Relaxed surfaces of OsSbP (P21/c)

Miller indices refer to the conventional cell with roughly a = 6.3 Å, b = 6.3 Å, c = 6.3 Å, beta = 122.0°. A slab's termination, or an adsorbate's site, needn't be the most stable one. Unless it was free, the lattice is the bulk crystal's, which may come from another functional.

A (001) slab (8 Os, 8 P and 8 Sb atoms), relaxed in r2SCAN:
24
Lattice="6.3168 0 0 0 6.3517 0 0 0 23.5614" pbc="T T F"
P 0.965 3.218 7.317
Sb 2.362 6.317 7.268
Os 0.017 5.229 7.747
Sb 5.514 1.417 7.883
Os 2.997 2.417 7.934
P 4.116 4.497 8.184
P 2.224 1.688 9.93
Sb 0.82 4.698 10.077
Os 3.286 3.811 10.398
Os 0.078 0.894 10.484
Sb 3.951 6.33 10.801
P 5.428 2.965 10.966
P 0.888 0.047 12.596
Sb 2.366 3.033 12.761
Os 6.239 2.118 13.077
Os 3.03 5.553 13.164
Sb 5.496 4.666 13.485
P 4.093 1.324 13.631
P 2.201 4.867 15.378
Os 3.319 0.595 15.627
Sb 0.803 1.595 15.678
Os 6.3 4.134 15.815
P 5.352 6.146 16.245
Sb 3.955 3.046 16.293

A (100) slab (8 Os, 8 P and 8 Sb atoms), relaxed in r2SCAN:
24
Lattice="6.3168 0 0 0 6.3442 0 0 0 23.3705" pbc="T T F"
Sb 3.972 1.566 7.122
Sb 5.503 4.739 7.122
Os 0.067 2.38 7.905
Os 3.091 5.553 7.905
P 0.913 0.183 8.056
P 2.246 3.355 8.056
P 5.387 2.95 9.836
P 4.088 6.122 9.836
Os 6.235 0.683 10.205
Os 3.241 3.855 10.205
Sb 2.373 1.466 10.786
Sb 0.786 4.638 10.786
Sb 5.531 1.706 12.584
Sb 3.944 4.879 12.584
Os 3.076 2.489 13.166
Os 0.082 5.661 13.166
P 2.229 0.222 13.535
P 0.929 3.394 13.535
P 4.071 2.99 15.314
P 5.404 6.162 15.314
Os 3.226 0.792 15.465
Os 6.25 3.964 15.465
Sb 0.814 1.606 16.249
Sb 2.344 4.778 16.249

A (11-1) slab (12 Os, 12 P and 12 Sb atoms), relaxed in r2SCAN:
36
Lattice="6.178 0 0 3.0813 8.4057 0 0 0 26.6618" pbc="T T F"
P 4.715 4.058 7.361
Sb 7.837 5.78 7.489
Sb 6.26 1.677 7.79
P 3.137 1.807 8.756
Os 6.084 4.397 9.086
Os 7.577 8.402 9.124
Os 3.178 4.078 9.172
Os 1.674 0.104 9.415
P 6.173 6.652 9.826
Sb 3.098 6.586 10.108
P 4.674 3.838 10.99
Sb 1.471 3.547 11.103
Sb 4.719 1.264 11.365
P 1.511 0.989 11.486
Sb 6.214 6.619 12.413
P 3.066 6.528 12.697
Os 4.551 4.757 13.203
Os 3.016 0.686 13.283
Os 6.258 0.402 13.379
Os 7.804 4.737 13.459
P 3.112 2.966 13.965
Sb 6.142 2.875 14.249
P 1.586 0.099 15.176
Sb 7.637 8.23 15.297
Sb 4.707 5.947 15.559
P 7.682 5.656 15.672
Sb 3.08 2.908 16.554
P 6.183 2.842 16.836
Os 1.422 0.984 17.247
Os 4.779 1.092 17.538
Os 3 5.416 17.49
Os 6.272 5.097 17.576
P 3.041 7.687 17.906
Sb 6.096 7.817 18.872
Sb 4.519 3.714 19.173
P 7.641 5.436 19.3

A (010) slab (8 Os, 8 P and 8 Sb atoms), relaxed in r2SCAN:
24
Lattice="6.178 0 0 3.0813 5.5456 0 0 0 25.6647" pbc="T T F"
Sb 3.057 3.62 7.126
P 6.211 3.951 7.214
Os 4.528 0.015 8.188
Os 4.723 5.385 8.305
Sb 6.197 1.92 8.834
P 3.083 1.719 8.974
P 4.595 4.444 10.332
Sb 7.764 4.695 10.513
Os 3.178 2.681 11.186
Os 6.074 2.874 11.33
Sb 1.505 0.857 12.029
P 4.641 1.112 12.175
P 6.182 3.885 13.49
Sb 3.046 3.63 13.635
Os 4.533 0.102 14.335
Os 4.718 5.453 14.478
Sb 6.224 1.923 15.152
P 3.055 1.671 15.333
P 4.624 4.492 16.69
Sb 7.738 4.693 16.831
Os 3.182 2.612 17.36
Os 6.069 2.788 17.477
Sb 1.517 0.847 18.539
P 4.67 1.178 18.451
